Relaxed structures: AlSb/InAs0.8125Sb0.1875 on InAs(110)

Each layer is strained to the substrate's lattice, and an alloy is one quasirandom cell.

A superlattice of the two layers (Al32As26In32Sb38), relaxed in r2SCAN:
128
Lattice="8.6069 0 0 0 12.172 0 0 0 35.2137" pbc="T T T"
Al 0.009 0.114 1.025
Al 4.295 0.114 1.025
Al 0.004 6.186 1.052
Al 4.3 6.186 1.052
Sb 6.455 10.755 1.147
Sb 2.152 4.661 1.162
Sb 6.455 4.668 1.2
Sb 2.152 10.754 1.194
Sb 4.307 1.595 3.263
Sb 8.603 1.595 3.263
Al 2.152 3.133 3.331
Sb 4.307 7.698 3.266
Sb 8.603 7.698 3.266
Al 6.455 9.251 3.336
Al 6.455 3.142 3.36
Al 2.152 9.234 3.361
Al 0 0.108 5.48
Al 4.304 0.108 5.48
Sb 2.152 4.652 5.515
Sb 6.455 4.654 5.538
Al -0.001 6.197 5.475
Al 4.304 6.197 5.475
Sb 2.152 10.741 5.541
Sb 6.455 10.74 5.533
Sb 0.001 1.608 7.686
Sb 4.303 1.608 7.686
Al 6.455 3.149 7.727
Al 2.152 3.153 7.717
Sb 0.001 7.69 7.686
Sb 4.303 7.69 7.686
Al 2.152 9.233 7.728
Al 6.455 9.232 7.723
Al 0.001 0.107 9.886
Al 4.303 0.107 9.886
Sb 2.152 4.648 9.92
Sb 6.455 4.651 9.919
Al 0.001 6.191 9.886
Al 4.303 6.191 9.886
Sb 2.152 10.737 9.919
Sb 6.455 10.736 9.919
Sb 0.001 1.61 12.084
Sb 4.303 1.61 12.084
Al 6.455 3.15 12.117
Al 2.152 3.154 12.129
Sb 0.001 7.691 12.084
Sb 4.303 7.691 12.084
Al 2.152 9.234 12.116
Al 6.455 9.234 12.121
Al 0 0.105 14.276
Al 4.303 0.105 14.276
Sb 2.152 4.644 14.345
Sb 6.455 4.647 14.318
Al 0 6.191 14.28
Al 4.303 6.191 14.28
Sb 2.152 10.734 14.315
Sb 6.455 10.734 14.324
Sb 4.306 1.605 16.468
Sb 8.605 1.605 16.468
Al 6.455 3.145 16.525
Sb 4.307 7.706 16.462
Sb 8.603 7.706 16.462
Al 2.152 9.236 16.523
Al 6.455 9.251 16.547
Al 2.152 3.138 16.563
As 2.152 4.454 18.629
As 6.455 4.462 18.578
As 2.152 10.546 18.585
As 6.455 10.545 18.627
In 0.004 5.974 18.682
In 4.299 5.974 18.682
In 0.007 12.071 18.712
In 4.296 12.071 18.712
In 6.455 2.907 20.7
In 6.455 8.948 20.733
In 2.152 8.985 20.699
As 0.021 1.444 20.85
As 4.282 1.444 20.85
In 2.152 2.995 20.834
As 0.019 7.46 20.849
As 4.285 7.46 20.849
Sb 6.455 4.438 23.035
Sb 2.152 10.529 23.03
Sb 6.455 10.525 23.04
In 4.306 0.077 23.101
In 8.605 0.077 23.101
As 2.152 4.452 23.067
In 0.083 6.069 23.101
In 4.22 6.069 23.101
In 2.152 2.984 25.288
As 0.014 7.47 25.344
As 4.29 7.47 25.344
As 0.019 1.436 25.353
As 4.284 1.436 25.353
In 6.455 2.909 25.365
In 2.152 8.994 25.359
In 6.455 8.972 25.353
As 2.152 4.449 27.478
As 6.455 4.459 27.475
In 0.007 5.953 27.505
In 4.297 5.953 27.505
As 2.152 10.538 27.474
As 6.455 10.539 27.474
In 0.013 12.057 27.506
In 4.291 12.057 27.506
In 6.455 2.904 29.578
In 2.152 8.989 29.58
In 6.455 8.969 29.589
As 0.018 1.431 29.663
As 4.285 1.431 29.663
In 2.152 2.979 29.661
As 0.013 7.467 29.668
As 4.29 7.467 29.668
In 4.305 0.074 31.93
In 8.606 0.074 31.93
Sb 6.455 4.438 31.899
As 2.152 4.456 31.872
In 0.083 6.068 31.923
In 4.221 6.068 31.923
Sb 2.152 10.528 31.901
Sb 6.455 10.526 31.894
In 2.152 3.023 34.101
As 0.026 1.457 34.184
As 4.277 1.457 34.184
In 6.455 2.925 34.231
As 0.018 7.47 34.184
As 4.285 7.47 34.184
In 2.152 9.007 34.232
In 6.455 8.967 34.198
